Relaxed structures: amorphous SiO2/HfO2 with an oxide layer of 75% Sn and 25% Ta

Each slab has the added oxide between SiO2 below and HfO2 above. Learned potentials melted, quenched and relaxed it. DFT then relaxed only its middle, for up to 12 steps.

A slab (Hf24O113Si24Sn6Ta2), relaxed in r2SCAN:
169
Lattice="10.5 0 0 0 10.5 0 0 0 29" pbc="T T F"
O 7.79 6.24 5.098
O 10.41 6.859 5.089
O 4.939 6.402 5.15
O 6.233 4.165 5.324
O 9.533 4.225 5.429
O 2.525 7.428 5.473
O 0.733 9.463 5.46
O 2.498 0.951 5.638
O 10.414 1.648 5.745
O 7.831 2.153 5.72
Si 6.339 5.727 5.654
Si 9.263 5.832 5.681
Si 0.988 7.881 5.809
O 5.089 1.95 5.882
Si 1.001 0.464 6.086
Si 6.422 2.822 6.191
Si 9.294 2.764 6.154
Si 3.802 6.824 6.265
Si 3.625 1.691 6.55
O 2.949 3.075 7.037
O 4.55 7.909 7.231
O 3.467 5.588 7.299
O 6.349 5.993 7.26
O 9.305 6.053 7.305
O 0.857 7.606 7.411
O 1.061 4.887 7.648
O 0.977 0.293 7.692
O 7.126 8.416 7.735
O 3.947 0.714 7.784
O 9.174 3.035 7.778
O 6.599 3.22 7.778
Si 2.572 4.368 7.911
Si 0.24 6.236 8.041
Si 5.906 7.375 7.965
O 9.079 9.995 8.424
O 6.504 0.295 8.528
Si 7.905 3.385 8.755
Si 7.565 9.588 8.754
Si 0.013 0.074 8.957
Si 4.96 0.399 9.021
O 7.997 4.88 9.423
O 2.668 3.968 9.529
O 5.672 7.104 9.538
O 10.34 6.284 9.614
O 10.439 1.52 9.715
O 0.625 9.46 9.945
O 4.767 9.489 9.876
O 7.998 2.367 10.03
O 4.867 1.613 10.06
O 7.372 9.03 10.258
Si 9.158 5.475 10.432
Si 5.858 8.411 10.463
Si 9.498 2.456 10.653
O 9.861 4.03 10.872
Si 2.648 3.908 11.192
Si 0.851 9.3 11.542
O 2.413 5.446 11.621
O 8.603 6.439 11.614
O 1.775 8.004 11.785
O 1.564 2.846 11.948
O 4.025 3.42 11.89
O 1.491 0.238 12.011
Sn 4.847 1.66 11.989
O 5.949 7.98 11.996
O 9.664 1.731 12.105
O 9.989 9.175 12.377
Si 0.784 1.57 12.6
Si 2.26 6.703 12.633
O 4.214 10.433 12.577
Sn 8.351 8.062 12.813
O 7.644 9.968 13.001
O 6.343 1.976 13.187
O 3.599 7.175 13.393
Sn 4.753 8.748 13.405
O 1.223 6.223 13.774
Sn 8.96 0.526 14.012
O 0.338 1.257 14.15
O 9.165 7.611 14.545
O 6.322 8.214 14.551
Si 6.444 2.025 14.806
O 8.105 2.225 14.97
O 0.171 4.139 15.021
Si 1.327 5.265 15.077
O 2.74 4.482 15.179
O 4.181 9.398 15.229
O 5.547 3.204 15.391
O 6.044 0.637 15.561
O 8.494 10.076 15.728
O 1.015 9.033 15.991
O 7.965 4.988 16.114
Ta 6.172 9.258 16.139
Hf 9.271 3.607 16.23
Hf 9.617 8.454 16.276
O 1.126 6.218 16.393
Hf 4.141 4.037 16.457
O 4.787 6.042 16.519
Hf 2.847 8.77 16.539
O 7.526 7.938 16.787
Sn 6.756 6.111 17.066
O 4.953 8.421 17.397
O 3.491 2.49 17.64
O 9.218 2.286 17.746
O 10.187 4.593 17.909
O 3.009 10.148 17.992
O 5.737 4.513 18.057
O 9.894 7.299 18.09
O 2.629 7.429 18.088
O 9.549 9.865 18.062
O 6.423 10.11 18.082
O 6.351 1.981 18.244
O 2.746 4.903 18.176
Ta 0.932 6.066 18.386
Hf 8.098 0.776 18.513
Sn 4.575 0.988 18.473
Hf 4.372 6.198 18.699
O 6.44 6.846 18.944
O 1.032 2.371 19.636
Hf 2.713 3.362 19.632
Hf 9.782 3.357 19.603
Hf 6.077 8.705 19.621
Hf 6.348 3.432 19.71
Hf 2.662 8.847 19.706
Hf 9.934 8.761 19.656
O 1.058 7.441 19.88
O 4.425 2.269 20.027
O 8.169 2.018 20.056
O 8.002 4.599 20.053
O 0.949 4.896 20.052
O 4.311 7.633 20.074
O 7.97 9.657 20.085
O 0.978 9.961 20.138
O 4.522 10.093 20.052
O 4.462 4.822 20.181
O 2.729 3.611 21.779
O 6.227 3.609 21.779
O 9.728 3.61 21.781
O 2.726 8.86 21.781
O 6.228 8.86 21.783
O 9.728 8.86 21.783
O 2.729 0.885 21.975
O 6.231 0.884 21.975
O 9.728 0.884 21.98
O 2.732 6.136 21.973
O 6.228 6.135 21.976
O 9.729 6.133 21.979
Hf 0.98 5.021 22.264
Hf 4.479 5.021 22.264
Hf 7.977 5.022 22.264
Hf 0.979 10.271 22.267
Hf 4.479 10.272 22.264
Hf 7.978 10.271 22.269
Hf 2.73 2.357 23.363
Hf 6.229 2.356 23.363
Hf 9.729 2.356 23.364
Hf 2.73 7.605 23.363
Hf 6.228 7.606 23.365
Hf 9.73 7.606 23.365
O 0.979 3.647 23.734
O 4.479 3.649 23.736
O 7.975 3.648 23.735
O 0.979 8.896 23.737
O 4.475 8.899 23.735
O 7.978 8.898 23.74
O 0.979 1.208 23.79
O 4.48 1.209 23.789
O 7.978 1.209 23.794
O 0.982 6.456 23.788
O 4.48 6.458 23.792
O 7.977 6.459 23.789

A slab (Hf24O113Si24Sn6Ta2), relaxed in r2SCAN:
169
Lattice="10.5 0 0 0 10.5 0 0 0 29" pbc="T T F"
O 7.074 5.351 5.109
O 8.519 3.264 5.179
O 4.987 6.878 5.269
O 9.658 9.838 5.3
O 0.181 1.954 5.448
O 5.812 2.971 5.547
O 0.359 4.674 5.46
O 2.232 6.563 5.538
O 10.15 7.222 5.471
O 7.643 7.976 5.549
O 3.707 4.437 5.583
Si 7.146 3.866 5.777
Si 6.57 6.749 5.759
Si 9.993 3.36 5.871
Si 3.713 6.039 5.931
Si 0.732 6.16 6.04
Si 9.18 8.419 5.976
Si 0.029 0.477 6.099
O 3.584 1.677 6.192
Si 4.358 3.107 6.28
O 1.559 10.446 6.308
Si 2.772 0.63 7.15
O 6.54 6.491 7.347
O 7.267 3.893 7.402
O 9.779 0.637 7.544
O 9.819 3.483 7.482
O 3.912 6.239 7.535
O 9.44 8.628 7.595
O 0.684 6.24 7.67
O 3.672 9.899 7.752
O 4.418 3.445 7.851
O 2.139 1.494 8.378
Si 8.556 4.02 8.357
Si 5.299 6.483 8.359
Si 9.726 9.904 8.62
O 8.817 5.601 8.68
O 2.286 8.024 8.743
O 5.101 7.97 8.895
Si 3.709 8.779 8.877
Si 1.298 6.803 9.055
Si 4.545 3.826 9.446
O 8.312 10.187 9.406
O 5.207 5.329 9.478
O 8.485 3.254 9.769
O 0.314 9.747 9.793
Si 2.05 2.158 9.864
O 10.388 7.386 9.87
O 3.046 3.437 9.955
O 0.566 2.692 10.132
Si 9.107 6.242 10.121
O 1.93 5.919 10.232
O 3.843 9.456 10.302
O 5.479 3.141 10.599
Si 9.654 2.935 10.904
O 9.879 5.031 10.878
Si 8.275 0.111 10.958
O 2.461 1.053 10.999
O 7.999 6.967 10.978
Si 0.153 8.74 11.198
O 9.081 1.436 11.304
Si 2.931 10.076 11.42
O 6.737 0.101 11.484
O 9.177 9.412 11.737
O 1.664 9.123 11.76
Sn 0.964 5.581 12.027
Si 5.533 3.214 12.238
O 10.386 7.444 12.336
O 10.065 3.385 12.464
O 4.165 10.205 12.58
Si 5.846 9.966 12.697
O 4.311 2.372 12.836
O 6.977 2.715 12.77
Hf 8.184 7.701 12.919
O 6.324 8.445 12.853
O 5.468 4.718 12.957
O 1.618 2.19 13.457
Si 0.137 2.634 13.806
O 7.829 6.068 13.901
Sn 3.224 1.239 13.987
O 6.261 0.233 14.078
O 9.54 1.539 14.253
O 2.222 10.095 14.41
Hf 7.602 1.891 14.485
Ta 6.475 4.878 14.575
O 8.48 8.905 14.653
O 0.271 3.792 14.95
O 8.154 3.759 15.154
O 5.816 3.13 15.313
O 5.492 5.953 15.67
O 4.716 8.969 15.736
O 3.842 1.181 15.851
Hf 6.516 9.545 15.938
Hf 2.771 9.193 16.059
O 7.582 0.866 16.213
O 0.801 8.181 16.284
Sn 9.396 8.592 16.412
Ta 9.674 4.132 16.49
O 2.946 7.219 16.704
O 7.494 8.009 16.833
Sn 4.659 2.605 16.906
O 8.508 5.501 16.913
O 3.597 4.254 17.244
O 0.62 5.04 17.314
Sn 4.444 6.131 17.47
O 9.473 2.756 17.784
O 2.45 10.06 17.774
Hf 1.273 6.844 17.939
O 9.35 10.033 17.876
O 6.308 10.19 17.901
O 6.213 2.381 18.141
O 6.108 5.062 18.134
O 9.633 7.345 18.17
Hf 7.853 1.095 18.261
Hf 7.555 6.541 18.416
O 3.52 2.153 18.585
O 5.557 7.456 18.609
O 2.877 5.979 18.869
Hf 2.668 3.981 19.255
Hf 2.583 0.575 19.382
O 1.219 2.312 19.512
O 0.915 7.983 19.575
Hf 9.676 8.954 19.628
Sn 6.088 9.157 19.595
Hf 6.382 3.764 19.654
O 8.054 2.523 19.817
O 7.789 8.016 19.813
Hf 9.991 3.159 19.894
O 0.776 4.759 20.016
O 7.915 5.12 19.972
O 4.401 10.206 20.042
O 7.856 10.443 20.017
O 4.45 4.25 20.128
O 0.737 10.367 20.073
O 2.657 1.421 21.668
O 6.162 1.418 21.668
O 9.66 1.421 21.671
O 2.657 6.672 21.67
O 6.162 6.668 21.665
O 9.663 6.669 21.665
O 2.66 4.142 21.865
O 6.16 4.141 21.858
O 9.661 4.141 21.867
O 2.659 9.394 21.867
O 6.161 9.39 21.861
O 9.659 9.392 21.862
Hf 4.41 5.256 22.149
Hf 7.911 5.255 22.148
Hf 0.908 0.008 22.154
Hf 4.411 0.006 22.15
Hf 7.91 0.007 22.152
Hf 0.911 5.257 22.153
Hf 2.66 2.67 23.254
Hf 6.16 2.67 23.251
Hf 9.659 2.67 23.257
Hf 2.659 7.92 23.255
Hf 6.161 7.918 23.251
Hf 9.659 7.919 23.251
O 0.91 1.375 23.628
O 4.41 1.373 23.623
O 7.91 1.375 23.627
O 0.908 6.625 23.628
O 4.412 6.622 23.623
O 7.911 6.624 23.621
O 0.91 3.818 23.681
O 4.411 3.815 23.676
O 7.906 3.818 23.678
O 0.907 9.067 23.679
O 4.411 9.065 23.677
O 7.909 9.066 23.678

A slab (Hf24O113Si24Sn6Ta2), relaxed in r2SCAN:
169
Lattice="10.5 0 0 0 10.5 0 0 0 29" pbc="T T F"
O 1.726 0.815 5.105
O 8.563 4.352 5.158
O 8.873 7.211 5.238
O 9.904 9.843 5.226
O 4.494 1.259 5.303
O 7.326 1.817 5.428
O 9.898 2.016 5.463
O 2.766 3.223 5.486
O 5.592 3.574 5.71
Si 0.227 0.651 5.767
Si 2.967 1.622 5.797
Si 8.563 2.838 5.844
Si 8.208 5.837 5.814
O 6.58 5.995 5.767
Si 5.797 2.002 5.971
O 1.761 5.754 5.99
Si 9.53 8.482 6.053
Si 2.728 4.519 6.439
Si 5.654 4.928 6.575
O 0.451 7.987 6.607
O 4.114 5.325 6.701
Si 1.43 6.865 7.141
O 8.553 8.902 7.267
O 0.432 0.506 7.382
O 2.876 1.287 7.391
O 8.64 5.703 7.385
O 5.712 1.647 7.542
O 8.455 3.114 7.458
O 2.737 7.598 7.772
O 2.188 3.916 7.855
O 6.353 4.644 8.021
Si 7.969 4.474 8.232
Si 1.719 0.686 8.366
O 0.811 6.047 8.393
O 6.681 10.021 8.684
Si 8.082 9.222 8.764
Si 6.266 1.059 8.925
O 2.076 9.797 9.105
Si 2.766 8.32 9.225
O 1.542 1.927 9.442
Si 2.2 3.439 9.386
O 8.018 7.715 9.477
O 7.613 1.795 9.558
O 8.249 4.935 9.756
O 4.273 8.463 9.772
O 3.733 3.476 9.886
O 8.938 10.111 9.852
Si 0.968 6.075 9.981
O 5.18 1.106 10.121
O 1.407 4.538 10.32
O 2.015 7.293 10.254
Si 8.511 6.447 10.407
Si 8.388 0.897 10.711
O 10.105 6.497 10.691
O 5.133 6.216 10.901
Si 4.798 7.797 11.157
Sn 4.551 4.431 11.356
O 9.705 1.473 11.458
Si 5.672 1.434 11.643
O 6.063 8.59 11.747
O 7.178 0.764 11.835
O 5.812 3.034 11.888
O 7.871 6.524 11.881
O 3.644 7.981 12.264
O 4.506 0.839 12.633
O 1.674 1.615 12.738
Si 0.052 1.93 12.742
O 3.166 4.511 12.733
O 10.373 3.526 12.927
O 8.928 9.088 13.025
Hf 7.33 7.954 13.094
Si 3.371 8.12 13.836
Ta 3.058 1.017 13.864
O 8.169 4.5 13.968
O 2.156 7.048 14.016
O 10.12 1.122 14.119
Si 9.769 4.447 14.121
O 2.938 9.67 14.13
O 5.579 4.9 14.29
O 10.428 5.869 14.429
Sn 3.75 4.345 14.562
O 4.792 7.828 14.588
O 3.97 2.391 14.748
O 7.242 6.822 14.839
Sn 9.123 9.835 14.804
Si 7.041 5.208 14.903
O 7.12 9.38 14.963
O 10.159 3.646 15.482
Ta 1.054 6.968 15.591
O 10.357 8.409 15.567
O 1.978 1.083 15.789
O 2.537 4.858 15.977
Hf 0.094 1.938 16.126
O 8.969 0.702 16.246
O 2.531 7.974 16.183
Sn 5.85 8.409 16.161
O 7.205 4.645 16.395
O 4.449 9.248 17.428
O 1.204 6.329 17.63
O 6.411 7.071 17.592
O 1.355 2.645 17.737
O 3.923 2.735 17.743
O 9.356 2.581 17.797
O 6.899 9.661 17.809
Sn 2.748 1.055 17.854
O 3.911 6.195 17.925
O 6.846 2.494 18.026
Hf 2.837 4.474 18.032
O 9.013 6.156 17.971
O 9.365 9.488 18.017
O 1.773 9.804 18.032
Hf 8.103 4.244 18.08
Hf 2.861 7.963 18.118
Hf 8.152 0.826 18.209
Sn 8.166 7.922 18.377
O 4.301 0.787 19.213
Hf 5.364 2.611 19.322
Hf 5.486 9.633 19.346
Hf 0.112 6.146 19.391
Hf 5.384 6.241 19.363
Hf 0.294 9.639 19.445
Hf 0.206 2.653 19.451
O 4.357 4.398 19.523
O 9.593 0.897 19.637
O 9.591 4.356 19.617
O 6.857 4.634 19.643
O 1.624 4.47 19.715
O 4.312 7.994 19.684
O 1.636 1.06 19.827
O 1.596 7.873 19.796
O 9.614 7.865 19.841
O 6.809 0.795 19.87
O 6.852 7.916 19.91
O 0.464 2.678 21.496
O 5.714 2.678 21.502
O 0.463 6.179 21.497
O 5.712 6.18 21.502
O 0.462 9.677 21.497
O 5.711 9.679 21.503
O 2.993 2.679 21.695
O 8.242 2.679 21.699
O 2.991 6.178 21.696
O 8.239 6.181 21.7
O 2.99 9.679 21.697
O 8.239 9.68 21.7
Hf 1.879 0.929 21.98
Hf 7.128 0.93 21.988
Hf 1.88 4.427 21.981
Hf 7.13 4.429 21.986
Hf 1.878 7.928 21.981
Hf 7.126 7.93 21.989
Hf 4.465 2.677 23.086
Hf 9.717 2.678 23.084
Hf 4.463 6.177 23.086
Hf 9.716 6.179 23.084
Hf 4.462 9.678 23.087
Hf 9.715 9.678 23.084
O 0.51 0.929 23.451
O 3.318 0.929 23.509
O 5.759 0.928 23.459
O 8.57 0.93 23.512
O 0.511 4.426 23.451
O 3.319 4.428 23.51
O 5.76 4.428 23.456
O 8.571 4.431 23.511
O 0.51 7.929 23.454
O 3.317 7.928 23.508
O 5.758 7.928 23.461
O 8.57 7.931 23.513

A slab (Hf24O113Si24Sn6Ta2), relaxed in r2SCAN:
169
Lattice="10.5 0 0 0 10.5 0 0 0 29" pbc="T T F"
O 9.453 1.031 5.111
O 2.692 1.472 5.124
O 0.976 9.902 5.103
O 3.265 4.152 5.346
O 9.105 8.671 5.31
O 3.424 9.337 5.296
O 4.354 6.725 5.369
O 8.498 3.562 5.493
Si 9.963 10.041 5.623
O 0.69 3.065 5.742
Si 2.359 10.477 5.718
O 5.934 4.643 5.781
O 8.193 6.123 5.837
Si 9.647 2.476 5.906
Si 2.338 2.895 5.874
Si 4.397 5.188 5.984
Si 4.208 8.184 6.116
Si 7.524 4.675 6.221
Si 8.807 7.499 6.443
O 5.645 8.907 6.395
O 9.979 10.101 7.245
O 10.143 7.243 7.306
O 2.252 0.192 7.35
O 2.799 2.696 7.43
O 9.347 2.107 7.469
O 3.351 7.867 7.469
O 7.769 8.031 7.55
O 7.481 0.161 7.597
O 3.961 5.355 7.553
Si 6.704 9.219 7.58
O 7.533 4.379 7.808
Si 9.003 0.622 8.026
Si 2.952 1.328 8.295
Si 3.072 6.487 8.305
O 1.5 6.109 8.438
O 4.458 0.77 8.559
Si 0.042 6.65 8.734
Si 8.604 4.171 8.929
O 9.702 5.253 9.033
O 5.89 9.157 8.985
O 9.152 0.715 9.621
O 2.176 1.281 9.719
Si 4.823 10.127 9.735
O 3.72 6.481 9.752
O 10.293 7.64 9.942
O 8.29 3.124 10.004
O 3.343 9.468 10.022
Si 2.306 0.001 10.758
Si 9.129 1.881 10.77
O 0.118 2.44 10.987
O 0.865 9.796 10.968
O 5.314 0.133 11.174
O 2.094 4.23 11.249
Si 0.461 8.254 11.322
Sn 2.951 5.967 11.451
O 1.81 7.492 11.654
O 8.219 1.59 12.01
Si 0.831 3.514 12.011
O 3.027 0.464 12.155
O 10.209 4.609 12.415
O 4.454 6.474 12.469
O 9.941 8.035 12.543
Si 4.644 10.452 12.78
O 5.207 8.906 13.025
O 1.222 2.84 13.419
O 5.553 1.183 13.47
O 6.236 3.987 13.503
Sn 7.289 2.269 13.6
O 0.553 0.135 13.696
Si 4.858 7.465 13.697
Si 10.081 7.433 14.071
O 0.983 6.501 14.218
Sn 2.099 1.206 14.29
O 3.712 10.405 14.335
Sn 10.154 4.679 14.415
O 6.037 6.58 14.392
O 8.461 0.599 14.542
O 9.007 6.293 14.471
O 8.9 3.178 14.705
Si 5.601 4.99 14.657
O 3.948 5.076 14.732
O 3.697 7.69 14.842
Si 9.88 10.342 14.76
O 3.328 2.582 15.029
O 9.866 8.736 15.017
Sn 4.886 1.604 15.548
O 6.805 2.058 15.56
Hf 2.426 5.906 15.679
O 0.898 4.449 15.965
O 10.228 0.712 16.129
O 6.027 4.444 16.096
O 2.119 0.346 16.195
Hf 3.31 9.187 16.234
Ta 8.67 1.951 16.334
O 1.838 7.641 16.496
O 5.118 10.397 16.489
O 8.026 0.693 17.534
O 10.195 2.536 17.649
O 7.894 3.175 17.69
O 2.376 5.35 17.747
O 5.16 2.219 17.787
O 4.424 8.506 17.805
O 10.154 9.323 17.942
Hf 0.918 0.6 18.033
O 4.86 5.831 18.005
O 2.127 2.429 18.07
Hf 6.114 4.185 18.067
O 10.364 5.822 18.078
O 7.422 5.91 18.07
O 2.14 9.419 18.131
Sn 6.133 0.388 18.194
Ta 0.869 4.085 18.235
O 7.076 9.102 18.249
Hf 0.768 7.701 18.274
Hf 6.044 7.389 18.546
Hf 8.745 9.434 19.443
O 4.599 0.353 19.494
Hf 3.54 2.182 19.485
Hf 8.7 2.381 19.473
Hf 3.505 5.688 19.508
Hf 8.77 5.832 19.537
O 9.909 0.708 19.556
O 4.576 3.938 19.62
Hf 3.488 9.132 19.584
O 9.961 4.005 19.668
O 9.784 7.646 19.732
O 2.07 7.441 19.841
O 2.11 0.611 19.946
O 7.308 0.7 19.937
O 1.987 4.16 19.912
O 7.337 4.037 19.964
O 4.644 7.446 20.039
O 7.356 7.441 20.082
O 3.224 2.3 21.624
O 8.475 2.3 21.625
O 3.224 5.794 21.622
O 8.473 5.796 21.626
O 3.222 9.299 21.619
O 8.472 9.297 21.624
O 0.696 2.303 21.82
O 5.946 2.295 21.813
O 0.694 5.798 21.817
O 5.946 5.792 21.818
O 0.695 9.299 21.82
O 5.944 9.293 21.816
Hf 7.061 0.545 22.106
Hf 1.81 0.55 22.106
Hf 7.064 4.044 22.106
Hf 1.814 4.051 22.108
Hf 1.809 7.548 22.103
Hf 7.06 7.544 22.107
Hf 4.478 2.294 23.207
Hf 9.727 2.299 23.211
Hf 4.475 5.792 23.207
Hf 9.726 5.796 23.21
Hf 4.473 9.293 23.204
Hf 9.723 9.297 23.209
O 0.371 0.549 23.631
O 3.18 0.545 23.579
O 5.622 0.544 23.628
O 8.43 0.548 23.581
O 3.183 4.048 23.583
O 5.625 4.041 23.632
O 8.432 4.048 23.583
O 0.375 4.05 23.636
O 0.371 7.546 23.632
O 3.179 7.549 23.575
O 5.62 7.542 23.631
O 8.428 7.551 23.582

A slab (Hf24O113Si24Sn6Ta2), relaxed in r2SCAN:
169
Lattice="10.5 0 0 0 10.5 0 0 0 29" pbc="T T F"
O 9.097 1.572 5.03
O 8.231 4.339 5.118
O 7.171 6.848 5.12
O 8.261 9.441 5.175
O 0.413 10.182 5.419
Si 9.341 0.075 5.681
Si 8.939 3.014 5.821
O 5.529 4.785 5.79
Si 7.1 5.345 5.8
Si 7.196 8.347 5.807
O 5.653 8.899 5.825
O 3.192 10.084 5.771
O 5.599 0.946 6.004
O 2.897 3.779 6.243
O 10.487 3.394 6.332
Si 4.717 10.113 6.391
Si 1.708 10.411 6.402
O 1.726 1.472 6.841
O 7.702 2.66 6.845
Si 4.393 4.19 6.848
Si 1.526 3.075 6.906
Si 6.295 1.896 7.142
O 9.164 0.213 7.298
O 7.702 8.119 7.337
O 7.541 5.536 7.36
O 5.116 2.912 7.544
O 1.435 9.415 7.659
O 4.487 10.1 8
O 4.138 5.215 8.081
O 6.744 0.899 8.334
Si 7.386 6.855 8.303
O 1.603 3.578 8.44
Si 8.28 0.438 8.619
O 5.848 6.997 8.802
O 3.101 7.476 8.785
Si 2.065 8.73 9.026
Si 4.344 6.459 9.075
O 9.021 1.662 9.373
O 8.484 6.663 9.461
Si 4.424 10.308 9.614
O 8.112 9.823 9.786
O 2.919 9.808 9.881
Si 1.548 3.789 10.024
O 0.828 8.383 10.036
O 4.522 1.269 10.261
O 5.544 9.391 10.325
Si 9.984 1.617 10.64
O 0.372 2.889 10.593
O 2.933 3.322 10.64
O 1.062 5.201 10.634
O 4.419 5.973 10.629
O 0.442 0.355 10.74
O 5.463 3.525 10.99
Si 7.043 9.416 10.961
Si 8.207 6.575 11.062
Si 4.207 2.527 11.216
O 7.036 5.472 11.274
Si 0.632 9.349 11.348
O 7.437 7.932 11.395
Si 5.491 5.062 11.457
O 9.567 6.27 11.894
O 9.102 1.792 12.055
Si 0.432 5.361 12.154
O 9.758 9.182 12.215
O 1.878 9.209 12.335
O 6.984 10.181 12.393
O 3.95 2.296 12.781
O 10.274 4.02 12.924
O 5.004 5.121 13.044
O 1.693 5.855 13.017
Si 8.971 3.097 13.193
O 7.645 3.972 13.354
Sn 9.224 0.064 13.497
O 6.726 7.151 13.795
O 3.967 7.801 13.899
O 4.315 10.283 13.948
Hf 5.946 8.929 13.969
Sn 3.399 5.901 14.129
Hf 2.462 9.195 14.197
O 0.628 0.124 14.353
O 8.893 1.959 14.407
Sn 6.694 5.34 14.506
Sn 4.203 1.648 14.617
O 7.904 9.695 14.653
O 1.344 7.817 15.036
O 5.928 2.226 15.308
O 2.507 1.966 15.531
O 5.023 5.589 15.58
O 2.45 5.205 15.694
O 7.801 4.5 16.035
O 5.792 8.988 15.996
Sn 0.94 0.888 16.195
O 7.931 7.066 16.206
Hf 7.724 2.194 16.253
O 3.002 9.822 16.27
Hf 1.309 6.605 16.517
Hf 7.948 9.051 16.553
O 10.085 5.651 16.701
O 9.932 9.696 16.662
O 9.887 2.043 16.788
Si 8.514 5.749 16.941
O 7.433 0.427 17.193
O 3.277 7.293 17.25
Ta 4.334 9.152 17.466
Sn 4.666 5.812 17.613
O 7.885 2.713 18.127
O 5.673 4.255 18.126
O 5.184 0.106 18.233
O 1.201 0.505 18.173
O 5.602 7.576 18.248
O 0.831 7.706 18.246
O 0.984 3.59 18.253
O 7.997 5.813 18.488
O 8.416 8.602 18.583
Hf 10.247 9.487 18.663
Ta 9.977 2.503 18.799
O 3.305 5.602 19.159
O 3.293 9.177 19.21
Hf 6.99 0.553 19.329
O 9.141 0.667 19.303
O 3.35 2.272 19.635
Hf 7.109 4.035 19.582
Hf 2.209 3.947 19.747
Hf 2.158 7.359 19.704
Hf 7.065 7.451 19.668
Hf 2.469 0.573 19.811
O 9.172 3.783 19.799
O 6.328 2.203 20.198
O 6.41 9.296 20.229
O 0.845 2.097 20.26
O 1.084 5.745 20.291
O 6.209 5.756 20.311
O 0.971 9.262 20.274
O 2.17 0.483 21.878
O 7.422 0.491 21.884
O 2.172 3.987 21.879
O 7.422 3.981 21.884
O 2.172 7.485 21.883
O 7.421 7.485 21.884
O 4.894 0.486 22.074
O 10.143 0.485 22.073
O 4.894 3.984 22.077
O 10.145 3.986 22.076
O 4.895 7.484 22.078
O 10.143 7.486 22.077
Hf 0.759 2.236 22.36
Hf 6.012 2.235 22.37
Hf 0.76 5.736 22.365
Hf 6.009 5.734 22.367
Hf 0.759 9.235 22.363
Hf 6.009 9.236 22.365
Hf 3.422 0.483 23.463
Hf 8.675 0.485 23.468
Hf 3.422 3.983 23.466
Hf 8.675 3.984 23.468
Hf 3.423 7.484 23.467
Hf 8.674 7.485 23.467
O 2.128 2.236 23.833
O 7.379 2.238 23.847
O 2.128 5.735 23.84
O 7.379 5.736 23.84
O 2.129 9.239 23.838
O 7.379 9.239 23.838
O 4.57 2.233 23.892
O 9.823 2.234 23.889
O 4.57 5.733 23.892
O 9.821 5.735 23.891
O 4.569 9.234 23.889
O 9.821 9.235 23.891
